Relaxed structures from a DFT study of interstitial Cu at the inversion domain boundary of the type IDB* on (10-10) in InN (P63mc)

They can include metastable forms and reference structures, such as a clean host or a free molecule. Learned potentials proposed many of the starting structures, and made any amorphous part.

A guest at one site (CuIn144N144, charge +1), relaxed in r2SCAN:
289
Lattice="10.6427 0 0 0 11.4441 0 0 0 36.9844" pbc="T T T"
In 7.095 0.014 0.95
In 7.095 5.735 0.948
In 0 0.014 0.952
In 3.548 0.014 0.952
N 0 3.567 0.958
N 3.548 3.567 0.958
N 7.095 3.566 0.957
In 0 5.736 0.952
In 3.548 5.736 0.952
N 0 9.288 0.959
N 3.548 9.288 0.959
N 7.095 9.289 0.954
N 1.774 0.704 1.98
N 5.323 0.705 1.978
N 8.868 0.705 1.978
In 1.774 2.874 1.971
In 5.322 2.874 1.97
In 8.869 2.874 1.97
N 1.774 6.428 1.978
N 5.324 6.427 1.978
N 8.867 6.427 1.978
In 1.774 8.597 1.971
In 5.324 8.596 1.969
In 8.867 8.596 1.969
In 1.774 0.013 4.021
In 5.324 0.013 4.018
In 8.867 0.013 4.018
N 1.774 3.567 4.027
N 5.324 3.564 4.027
N 8.867 3.564 4.027
In 1.774 5.737 4.017
In 5.328 5.734 4.017
In 8.863 5.734 4.017
N 1.774 9.286 4.03
N 5.327 9.287 4.025
N 8.864 9.287 4.025
N 3.55 0.704 5.045
N 10.641 0.704 5.045
In 0 2.87 5.029
In 3.548 2.87 5.029
In 7.095 2.864 5.034
N 3.553 6.423 5.04
N 10.638 6.423 5.04
In 3.554 8.589 5.025
In 7.095 8.589 5.039
In 10.637 8.589 5.025
N 7.095 0.697 5.053
N 7.095 6.422 5.059
In 3.559 0.019 7.089
In 7.095 0.002 7.098
In 10.632 0.019 7.089
N 0.001 3.566 7.093
N 3.547 3.566 7.093
N 7.095 3.569 7.091
In 3.557 5.729 7.079
In 7.095 5.731 7.105
In 10.634 5.729 7.079
N 3.57 9.3 7.08
N 7.095 9.28 7.104
N 10.62 9.3 7.08
N 1.774 6.457 8.024
In 1.774 8.676 8.037
N 1.774 0.668 8.091
N 5.326 0.684 8.099
N 8.865 0.684 8.099
In 1.774 2.876 8.076
In 5.325 2.888 8.079
In 8.866 2.888 8.079
N 5.316 6.394 8.113
N 8.875 6.394 8.113
In 5.322 8.604 8.096
In 8.869 8.604 8.096
In 1.774 6.482 10.133
In 1.774 0.643 10.245
N 1.774 2.854 10.246
N 5.34 2.867 10.248
N 8.85 2.867 10.248
N 1.774 8.655 10.22
In 5.332 0.655 10.25
In 8.858 0.655 10.25
In 5.322 6.37 10.264
In 8.869 6.37 10.264
N 5.318 8.573 10.269
N 8.872 8.573 10.269
In 3.574 3.48 11.234
In 10.617 3.48 11.234
In 3.553 9.287 11.24
In 10.637 9.287 11.24
N 3.553 0.003 11.264
N 10.638 0.003 11.264
In 7.095 3.545 11.262
N 0.036 5.712 11.292
N 3.512 5.712 11.292
N 7.095 5.711 11.285
In 7.095 9.259 11.256
N 7.095 11.425 11.271
Cu 1.774 5.188 12.345
In 3.555 0.678 13.323
In 7.095 0.707 13.316
In 10.636 0.678 13.323
N 3.555 2.847 13.32
N 10.635 2.847 13.32
N 7.095 2.872 13.316
In 7.095 6.424 13.331
N 7.095 8.587 13.318
N 3.56 8.653 13.319
N 10.631 8.653 13.319
In 3.668 6.532 13.404
In 10.523 6.532 13.404
N 1.774 0.019 14.349
N 5.332 0.022 14.349
N 8.859 0.022 14.349
N 1.774 5.721 14.319
In 1.774 3.468 14.393
In 5.322 3.54 14.35
In 8.869 3.54 14.35
N 5.355 5.714 14.379
N 8.836 5.714 14.379
In 1.774 9.299 14.355
In 5.346 9.31 14.362
In 8.844 9.31 14.362
In 1.774 0.678 16.417
In 5.323 0.698 16.408
In 8.868 0.698 16.408
N 1.774 2.85 16.426
N 5.322 2.866 16.397
N 8.869 2.866 16.397
In 1.774 6.408 16.411
In 5.335 6.418 16.433
In 8.856 6.418 16.433
N 1.774 8.574 16.383
N 5.325 8.585 16.392
N 8.866 8.585 16.392
N 7.095 0.002 17.421
In 3.556 3.55 17.438
In 7.095 3.547 17.433
In 10.635 3.55 17.438
N 0.002 5.72 17.415
N 3.546 5.72 17.415
N 7.095 5.716 17.442
In 3.549 9.269 17.425
In 7.095 9.278 17.435
In 10.642 9.269 17.425
N 3.552 11.438 17.419
N 10.639 11.438 17.419
In -0.001 0.685 19.477
In 3.549 0.685 19.477
In 7.095 0.686 19.48
N 3.549 2.855 19.472
N 7.095 2.856 19.471
N 10.642 2.855 19.472
In 0.002 6.409 19.48
In 3.546 6.409 19.48
In 7.095 6.41 19.494
N 0.001 8.577 19.463
N 3.547 8.577 19.463
N 7.095 8.579 19.47
In 1.774 3.545 20.499
In 5.322 3.546 20.502
In 8.868 3.546 20.502
N 1.774 5.715 20.489
N 5.318 5.716 20.492
N 8.873 5.716 20.492
In 1.774 9.269 20.495
In 5.32 9.27 20.498
In 8.871 9.27 20.498
N 1.774 11.439 20.488
N 5.321 11.438 20.49
N 8.87 11.439 20.49
In 1.774 0.683 22.546
In 5.322 0.683 22.548
In 8.869 0.683 22.548
N 1.774 2.853 22.539
N 5.322 2.853 22.541
N 8.869 2.853 22.541
In 1.774 6.405 22.547
In 5.32 6.406 22.55
In 8.871 6.406 22.55
N 1.774 8.576 22.535
N 5.321 8.576 22.537
N 8.87 8.576 22.537
In 0.001 3.549 23.56
In 3.547 3.549 23.56
In 7.095 3.55 23.561
N 0.002 5.716 23.56
N 3.547 5.716 23.56
N 7.095 5.716 23.558
In 0.001 9.272 23.558
In 3.547 9.272 23.558
In 7.095 9.271 23.558
N 0.001 11.438 23.558
N 3.547 11.438 23.558
N 7.095 11.438 23.559
In 0 0.682 25.619
In 3.548 0.682 25.619
In 7.095 0.682 25.619
N 0 2.846 25.603
N 3.548 2.846 25.603
N 7.095 2.846 25.603
In 0.001 6.404 25.62
In 3.547 6.404 25.62
In 7.095 6.404 25.62
N 0.001 8.568 25.601
N 3.548 8.568 25.601
N 7.095 8.568 25.601
N 1.774 0.006 26.603
N 5.322 0.006 26.603
N 8.869 0.006 26.603
In 1.774 3.522 26.605
In 5.321 3.522 26.604
In 8.869 3.522 26.604
N 1.774 5.728 26.604
N 5.322 5.728 26.603
N 8.869 5.728 26.603
In 1.774 9.244 26.603
In 5.322 9.244 26.603
In 8.869 9.244 26.603
In 1.774 0.03 28.765
In 5.322 0.03 28.765
In 8.869 0.03 28.765
N 1.774 3.546 28.761
N 5.322 3.546 28.761
N 8.869 3.546 28.761
In 1.774 5.752 28.766
In 5.322 5.752 28.766
In 8.869 5.752 28.766
N 1.774 9.268 28.76
N 5.322 9.268 28.76
N 8.869 9.268 28.76
In 0 8.594 29.75
In 3.548 8.594 29.75
In 7.095 8.594 29.75
N 0 0.707 29.761
N 3.548 0.707 29.761
N 7.095 0.707 29.761
In 0 2.871 29.751
In 3.548 2.871 29.751
In 7.095 2.871 29.75
N 0 6.43 29.761
N 3.548 6.43 29.761
N 7.095 6.43 29.761
In 0.001 0.007 31.81
In 3.548 0.007 31.81
In 7.095 0.007 31.81
N 0.001 3.562 31.805
N 3.548 3.562 31.805
N 7.095 3.562 31.804
In 0.001 5.729 31.81
In 3.548 5.729 31.81
In 7.095 5.729 31.81
N 0.001 9.284 31.804
N 3.548 9.284 31.804
N 7.095 9.284 31.804
N 1.774 0.704 32.825
N 5.322 0.704 32.824
N 8.869 0.704 32.824
In 1.774 2.874 32.823
In 5.322 2.874 32.822
In 8.869 2.874 32.822
N 1.774 6.426 32.825
N 5.322 6.426 32.824
N 8.869 6.426 32.824
In 1.774 8.596 32.823
In 5.321 8.596 32.822
In 8.87 8.596 32.822
In 1.774 0.013 34.871
In 5.321 0.013 34.87
In 8.87 0.013 34.87
N 1.774 3.566 34.874
N 5.321 3.566 34.873
N 8.87 3.566 34.873
In 1.774 5.735 34.871
In 5.321 5.735 34.869
In 8.87 5.735 34.869
N 1.774 9.288 34.873
N 5.321 9.288 34.872
N 8.87 9.288 34.872
N 0 0.706 35.894
N 3.548 0.705 35.894
N 7.095 0.706 35.892
In 0 2.875 35.89
In 3.548 2.875 35.89
In 7.095 2.875 35.889
N 0 6.428 35.894
N 3.548 6.428 35.894
N 7.095 6.428 35.891
In 0 8.597 35.89
In 3.548 8.597 35.89
In 7.095 8.597 35.887

A guest at one site (CuIn144N144, charge +1), relaxed in r2SCAN:
289
Lattice="10.6427 0 0 0 11.4441 0 0 0 36.9844" pbc="T T T"
In 3.542 5.701 0.947
In 7.089 5.702 0.944
In 10.636 5.701 0.947
N 3.544 9.255 0.946
N 7.089 9.261 0.933
N 10.634 9.255 0.946
In 7.089 11.429 0.948
N 3.542 3.531 0.959
N 7.089 3.533 0.959
N 10.636 3.531 0.959
In 3.543 11.425 0.95
In 10.636 11.425 0.95
In 1.768 8.555 1.944
In 5.324 8.559 1.942
In 8.854 8.559 1.942
N 1.768 0.663 1.986
N 5.316 0.67 1.986
N 8.863 0.67 1.986
In 1.768 2.833 1.966
In 5.316 2.838 1.97
In 8.862 2.838 1.97
N 1.768 6.385 1.981
N 5.316 6.389 1.98
N 8.862 6.389 1.98
N 1.768 3.514 4.027
N 5.315 3.519 4.032
N 8.863 3.519 4.032
In 1.768 5.683 4.018
In 5.323 5.688 4.017
In 8.856 5.688 4.017
N 1.768 9.23 4.004
N 5.337 9.252 3.992
N 8.841 9.252 3.992
In 1.768 11.4 4.021
In 5.322 11.42 4.025
In 8.856 11.42 4.025
In 3.539 2.814 5.027
In 7.089 2.828 5.042
In 10.639 2.814 5.027
In 3.57 8.533 4.96
In 10.608 8.533 4.96
In 7.089 8.551 5.029
N 3.537 0.648 5.062
N 10.641 0.648 5.062
N 7.089 0.661 5.072
N 3.542 6.364 5.056
N 7.089 6.382 5.059
N 10.636 6.364 5.056
N 3.562 9.232 7.012
N 10.616 9.232 7.012
N 0.004 3.478 7.099
N 3.532 3.478 7.099
N 7.089 3.544 7.095
In 3.582 5.639 7.092
In 10.596 5.64 7.092
In 7.089 5.712 7.117
N 7.089 9.261 7.082
In 3.565 11.414 7.104
In 7.089 11.425 7.129
In 10.612 11.413 7.104
In 1.768 8.349 7.777
N 5.313 0.653 8.135
N 8.864 0.653 8.135
In 1.768 2.851 8.128
In 5.325 2.861 8.099
In 8.853 2.861 8.099
N 1.768 6.255 8.095
N 5.31 6.384 8.114
N 8.868 6.384 8.114
In 5.311 8.593 8.074
In 8.867 8.594 8.074
N 1.767 0.578 8.225
Cu 1.767 10.37 9.187
In 1.768 6.445 10.248
N 5.313 8.643 10.24
N 8.864 8.644 10.24
N 1.767 8.718 10.15
In 5.311 0.703 10.301
In 8.867 0.703 10.301
N 5.31 2.913 10.261
N 8.868 2.913 10.261
N 1.768 3.042 10.28
In 5.325 6.435 10.276
In 8.853 6.435 10.276
In 1.768 0.947 10.598
In 7.089 9.315 11.246
N 7.089 0.036 11.293
In 7.089 3.585 11.258
In 3.582 3.657 11.283
In 10.596 3.657 11.283
N 0.004 5.818 11.276
N 3.532 5.818 11.276
N 7.089 5.752 11.28
In 3.565 9.327 11.271
In 10.612 9.327 11.271
N 3.562 0.064 11.364
N 10.616 0.064 11.364
In 7.089 0.745 13.347
N 3.542 2.933 13.319
N 7.089 2.914 13.316
N 10.636 2.933 13.319
In 3.539 6.483 13.348
In 7.089 6.468 13.333
In 10.639 6.483 13.348
N 3.537 8.648 13.313
N 7.089 8.635 13.303
N 10.641 8.648 13.313
In 3.57 0.763 13.415
In 10.608 0.763 13.415
N 1.768 5.782 14.348
N 5.315 5.778 14.343
N 8.863 5.778 14.343
N 5.337 0.045 14.383
N 8.841 0.045 14.383
N 1.768 0.067 14.371
In 1.768 3.613 14.357
In 5.323 3.608 14.358
In 8.856 3.608 14.358
In 1.768 9.34 14.354
In 5.322 9.32 14.35
In 8.856 9.32 14.35
In 1.768 0.741 16.431
In 5.324 0.737 16.433
In 8.854 0.737 16.433
N 1.768 2.911 16.394
N 5.316 2.908 16.395
N 8.862 2.908 16.395
In 1.768 6.463 16.409
In 5.316 6.458 16.405
In 8.862 6.458 16.405
N 1.768 8.633 16.389
N 5.316 8.627 16.389
N 8.863 8.627 16.389
N 3.544 0.041 17.429
N 7.089 0.036 17.442
N 10.634 0.041 17.429
In 3.542 3.595 17.428
In 7.089 3.595 17.431
In 10.636 3.595 17.428
N 3.542 5.765 17.416
N 7.089 5.763 17.416
N 10.636 5.765 17.416
In 3.543 9.315 17.425
In 7.089 9.311 17.427
In 10.636 9.315 17.425
In 3.542 0.724 19.484
In 7.089 0.724 19.492
In 10.636 0.724 19.484
N 3.542 2.894 19.465
N 7.089 2.894 19.468
N 10.637 2.894 19.465
In 3.542 6.446 19.474
In 7.089 6.445 19.475
In 10.636 6.446 19.474
N 3.542 8.616 19.463
N 7.089 8.614 19.465
N 10.637 8.616 19.463
N 1.768 0.028 20.493
N 5.314 0.028 20.497
N 8.865 0.028 20.497
In 1.768 3.582 20.494
In 5.315 3.582 20.495
In 8.864 3.582 20.495
N 1.768 5.752 20.486
N 5.315 5.751 20.487
N 8.863 5.751 20.487
In 1.768 9.303 20.492
In 5.315 9.303 20.493
In 8.863 9.303 20.493
In 1.768 0.712 22.547
In 5.315 0.712 22.55
In 8.864 0.712 22.55
N 1.768 2.882 22.534
N 5.315 2.882 22.536
N 8.863 2.882 22.536
In 1.768 6.434 22.542
In 5.315 6.434 22.543
In 8.863 6.434 22.543
N 1.768 8.604 22.533
N 5.315 8.603 22.534
N 8.863 8.603 22.534
N 3.541 0.019 23.56
N 7.089 0.019 23.56
N 10.638 0.019 23.56
In 3.541 3.575 23.554
In 7.089 3.575 23.554
In 10.637 3.575 23.554
N 3.541 5.742 23.556
N 7.089 5.741 23.556
N 10.637 5.742 23.556
In 3.541 9.296 23.553
In 7.089 9.296 23.553
In 10.637 9.296 23.553
In 3.541 0.701 25.619
In 7.089 0.701 25.619
In 10.637 0.701 25.619
N 3.542 2.865 25.598
N 7.089 2.865 25.598
N 10.637 2.865 25.598
In 3.542 6.422 25.616
In 7.089 6.422 25.616
In 10.637 6.422 25.616
N 3.542 8.586 25.597
N 7.089 8.586 25.597
N 10.637 8.586 25.597
N 1.768 0.023 26.604
N 5.315 0.023 26.604
N 8.863 0.023 26.604
In 1.768 3.538 26.598
In 5.315 3.538 26.597
In 8.863 3.538 26.597
N 1.768 5.744 26.602
N 5.315 5.744 26.602
N 8.863 5.744 26.602
In 1.768 9.26 26.596
In 5.315 9.26 26.596
In 8.863 9.26 26.596
In 1.768 0.036 28.763
In 5.315 0.036 28.763
In 8.863 0.036 28.763
N 1.768 3.552 28.757
N 5.315 3.552 28.757
N 8.863 3.552 28.757
In 1.768 5.758 28.762
In 5.315 5.758 28.762
In 8.863 5.758 28.762
N 1.768 9.274 28.755
N 5.315 9.274 28.755
N 8.863 9.274 28.755
In 3.542 2.874 29.743
In 7.089 2.874 29.743
In 10.637 2.874 29.743
In 3.541 8.596 29.74
In 7.089 8.596 29.74
In 10.637 8.596 29.74
N 3.542 0.71 29.763
N 7.089 0.71 29.763
N 10.637 0.71 29.763
N 3.542 6.432 29.762
N 7.089 6.432 29.761
N 10.637 6.432 29.762
In 3.541 0 31.806
In 7.089 0 31.806
In 10.637 0 31.806
N 3.541 3.555 31.803
N 7.089 3.555 31.803
N 10.637 3.555 31.803
In 3.541 5.721 31.805
In 7.089 5.721 31.805
In 10.637 5.721 31.805
N 3.541 9.278 31.799
N 7.089 9.278 31.799
N 10.638 9.278 31.799
N 1.768 0.692 32.827
N 5.315 0.693 32.825
N 8.863 0.693 32.825
In 1.768 2.863 32.817
In 5.315 2.863 32.816
In 8.863 2.863 32.816
N 1.768 6.414 32.825
N 5.315 6.414 32.824
N 8.863 6.414 32.824
In 1.768 8.585 32.812
In 5.315 8.585 32.809
In 8.864 8.585 32.809
N 1.768 3.545 34.873
N 5.315 3.545 34.872
N 8.863 3.545 34.872
In 1.768 5.714 34.865
In 5.315 5.714 34.864
In 8.864 5.714 34.864
N 1.768 9.268 34.867
N 5.314 9.269 34.863
N 8.865 9.269 34.863
In 1.768 11.437 34.867
In 5.315 11.438 34.866
In 8.863 11.438 34.866
N 3.542 0.68 35.897
N 7.089 0.682 35.894
N 10.637 0.68 35.897
In 3.542 2.85 35.885
In 10.636 2.85 35.885
In 7.089 2.851 35.885
N 3.542 6.402 35.894
N 7.089 6.402 35.891
N 10.637 6.402 35.894
In 3.542 8.572 35.875
In 7.089 8.572 35.867
In 10.636 8.572 35.875

A guest at one site (CuIn144N144, charge +1), relaxed in r2SCAN:
289
Lattice="10.6427 0 0 0 11.4441 0 0 0 36.9844" pbc="T T T"
In 3.537 5.721 0.944
In 7.083 5.717 0.939
In 10.631 5.714 0.944
N 7.077 9.27 0.949
In 3.526 11.441 0.944
In 7.066 11.44 0.928
In 10.624 11.437 0.941
N 7.079 3.549 0.958
N 10.632 3.544 0.96
N 3.536 3.551 0.956
N 3.533 9.271 0.954
N 10.624 9.267 0.954
N 1.752 0.681 1.98
N 5.3 0.69 1.97
N 8.84 0.685 1.951
In 1.768 2.849 1.965
In 5.305 2.859 1.977
In 8.853 2.853 1.962
N 1.761 6.406 1.976
N 5.314 6.41 1.972
N 8.857 6.399 1.979
In 1.759 8.576 1.958
In 5.307 8.58 1.966
In 8.847 8.569 1.956
In 5.292 0.008 4.008
N 1.77 3.529 4.028
N 5.305 3.543 4.038
N 8.857 3.528 4.03
In 1.775 5.694 4.004
In 5.327 5.712 4.005
In 8.844 5.696 4.012
N 8.846 9.246 4.02
N 1.746 9.268 4.019
N 5.31 9.282 4.02
In 1.738 11.437 4.019
In 8.804 11.418 3.971
N 10.574 0.645 5.019
N 3.514 0.703 5.041
In 7.08 2.841 5.044
In 10.634 2.833 5.012
N 10.638 6.348 5.043
N 3.543 6.444 4.997
In 10.626 8.509 4.985
In 3.529 8.604 5.016
In 7.071 8.569 5.04
N 7.063 0.674 5.052
In 3.53 2.876 5.087
N 7.088 6.399 5.062
In 3.671 5.879 7.04
In 10.342 11.213 6.98
In 3.565 0.029 7.073
In 7.021 0.006 7.111
N 0.104 3.458 7.133
N 7.14 3.542 7.098
N 3.668 3.675 7.093
In 7.111 5.701 7.111
In 10.639 5.754 7.095
N 10.578 9.1 7.067
N 3.566 9.267 7.08
N 7.091 9.284 7.091
Cu 1.019 1.801 7.517
N 1.666 0.131 8.133
N 5.279 0.706 8.127
N 8.786 0.658 8.123
In 5.363 2.912 8.124
In 8.893 2.877 8.12
N 8.883 6.326 8.141
N 5.389 6.45 8.134
In 8.806 8.526 8.124
In 5.327 8.644 8.127
N 1.827 5.985 8.211
In 1.754 9.138 8.19
In 2.009 3.826 8.447
In 1.767 0.727 10.234
In 5.316 0.691 10.295
In 8.865 0.673 10.29
N 1.831 2.909 10.344
N 5.34 2.897 10.284
N 8.9 2.883 10.275
In 5.336 6.417 10.297
In 8.887 6.375 10.313
In 1.789 6.507 10.308
N 5.315 8.626 10.281
N 8.868 8.587 10.273
N 1.772 8.664 10.252
N 0.011 0.031 11.273
N 3.524 0.039 11.271
N 7.09 0.006 11.284
In 0.011 3.573 11.308
In 7.12 3.559 11.278
N 0.036 5.74 11.29
N 7.103 5.724 11.292
N 3.554 5.753 11.287
In 3.559 9.323 11.289
In 7.097 9.285 11.276
In 10.623 9.312 11.28
In 3.613 3.585 11.361
In 0.005 0.713 13.339
In 3.546 0.711 13.344
In 7.098 0.71 13.343
N 0.013 2.88 13.341
N 7.109 2.877 13.329
In 7.104 6.433 13.348
N 0.005 8.606 13.316
N 3.547 8.611 13.322
N 7.099 8.599 13.324
N 3.568 2.877 13.375
In 0.01 6.437 13.351
In 3.559 6.443 13.352
N 5.322 0.014 14.346
N 8.874 0.014 14.346
N 1.775 0.018 14.351
In 1.782 3.573 14.375
In 5.348 3.568 14.381
In 8.878 3.566 14.365
N 1.785 5.743 14.354
N 5.331 5.739 14.355
N 8.879 5.737 14.351
In 1.774 9.294 14.359
In 5.327 9.289 14.356
In 8.872 9.288 14.355
In 1.777 0.704 16.409
In 5.325 0.701 16.406
In 8.873 0.702 16.405
N 1.779 2.873 16.408
N 5.332 2.87 16.413
N 8.875 2.871 16.403
In 1.78 6.427 16.413
In 5.328 6.427 16.412
In 8.875 6.425 16.409
N 1.776 8.596 16.396
N 5.324 8.596 16.395
N 8.873 8.594 16.394
N 0.003 0.009 17.419
N 3.551 0.01 17.419
N 7.099 0.008 17.417
In 0.004 3.562 17.433
In 3.555 3.562 17.433
In 7.105 3.561 17.437
N 0.005 5.732 17.421
N 3.554 5.731 17.422
N 7.102 5.731 17.421
In 0.003 9.284 17.427
In 3.551 9.285 17.426
In 7.099 9.283 17.425
In 0.001 0.697 19.474
In 3.55 0.697 19.474
In 7.097 0.696 19.473
N 0.002 2.866 19.472
N 3.55 2.866 19.472
N 7.099 2.865 19.474
In 0.002 6.419 19.476
In 3.55 6.419 19.476
In 7.098 6.42 19.476
N 0.001 8.589 19.466
N 3.549 8.589 19.466
N 7.097 8.589 19.465
N 1.775 0.005 20.488
N 5.323 0.004 20.488
N 8.87 0.004 20.488
In 1.776 3.557 20.496
In 5.324 3.557 20.496
In 8.872 3.557 20.498
N 1.776 5.727 20.489
N 5.324 5.727 20.489
N 8.872 5.727 20.49
In 1.775 9.28 20.492
In 5.323 9.279 20.492
In 8.87 9.279 20.493
In 1.773 0.692 22.541
In 5.321 0.692 22.541
In 8.868 0.692 22.541
N 1.773 2.863 22.538
N 5.321 2.862 22.539
N 8.869 2.862 22.54
In 1.773 6.415 22.542
In 5.321 6.415 22.542
In 8.869 6.415 22.543
N 1.773 8.585 22.535
N 5.32 8.585 22.535
N 8.868 8.585 22.535
N -0.001 0.002 23.556
N 3.547 0.002 23.556
N 7.094 0.002 23.557
In 0 3.558 23.555
In 3.547 3.558 23.554
In 7.094 3.558 23.555
N 0 5.725 23.558
N 3.547 5.725 23.557
N 7.095 5.725 23.558
In -0.001 9.28 23.552
In 3.547 9.28 23.552
In 7.094 9.28 23.552
In 3.544 0.689 25.613
In 7.092 0.689 25.613
In 10.639 0.689 25.613
N 3.544 2.853 25.6
N 7.092 2.853 25.601
N 10.639 2.853 25.601
In 3.544 6.411 25.614
In 7.092 6.411 25.614
In 10.64 6.411 25.614
N 3.544 8.575 25.598
N 7.091 8.575 25.598
N 10.639 8.575 25.598
N 1.77 0.013 26.6
N 5.318 0.013 26.6
N 8.866 0.013 26.6
In 1.77 3.529 26.598
In 5.318 3.529 26.598
In 8.865 3.529 26.598
N 1.771 5.735 26.601
N 5.318 5.735 26.602
N 8.866 5.735 26.602
In 1.77 9.251 26.596
In 5.318 9.251 26.596
In 8.865 9.251 26.596
In 1.766 0.034 28.758
In 5.314 0.034 28.759
In 8.861 0.034 28.759
N 1.766 3.55 28.758
N 5.314 3.55 28.759
N 8.861 3.55 28.759
In 1.767 5.756 28.76
In 5.314 5.756 28.76
In 8.862 5.756 28.76
N 1.766 9.272 28.756
N 5.314 9.272 28.757
N 8.861 9.272 28.757
In 3.54 2.873 29.743
In 7.088 2.873 29.743
In 10.635 2.873 29.743
In 3.539 8.595 29.741
In 7.087 8.595 29.741
In 10.635 8.595 29.742
N 3.54 0.709 29.758
N 7.088 0.709 29.759
N 10.635 0.709 29.759
N 3.54 6.431 29.76
N 7.088 6.431 29.76
N 10.636 6.431 29.76
In 3.536 0.003 31.801
In 7.085 0.003 31.802
In 10.632 0.003 31.802
N 3.537 3.559 31.802
N 7.085 3.559 31.803
N 10.633 3.558 31.803
In 3.537 5.725 31.803
In 7.086 5.725 31.803
In 10.633 5.725 31.803
N 3.536 9.281 31.8
N 7.085 9.281 31.801
N 10.633 9.281 31.801
N 1.763 0.698 32.821
N 5.309 0.699 32.818
N 8.859 0.698 32.82
In 1.764 2.868 32.816
In 5.311 2.868 32.814
In 8.859 2.868 32.816
N 1.764 6.42 32.823
N 5.311 6.42 32.822
N 8.86 6.42 32.822
In 1.763 8.59 32.814
In 5.31 8.59 32.812
In 8.859 8.59 32.813
In 1.76 0.002 34.861
In 5.303 0.003 34.857
In 8.855 0.002 34.86
N 1.762 3.554 34.872
N 5.309 3.556 34.87
N 8.857 3.554 34.873
In 1.762 5.724 34.863
In 5.309 5.724 34.861
In 8.858 5.723 34.861
N 1.76 9.276 34.87
N 5.307 9.277 34.867
N 8.856 9.277 34.869
N 3.532 0.692 35.891
N 7.078 0.694 35.88
N 10.629 0.691 35.89
In 3.536 2.862 35.884
In 7.081 2.863 35.883
In 10.631 2.861 35.885
N 3.536 6.415 35.891
N 7.084 6.414 35.888
N 10.631 6.413 35.893
In 3.535 8.584 35.881
In 7.081 8.583 35.877
In 10.629 8.582 35.88
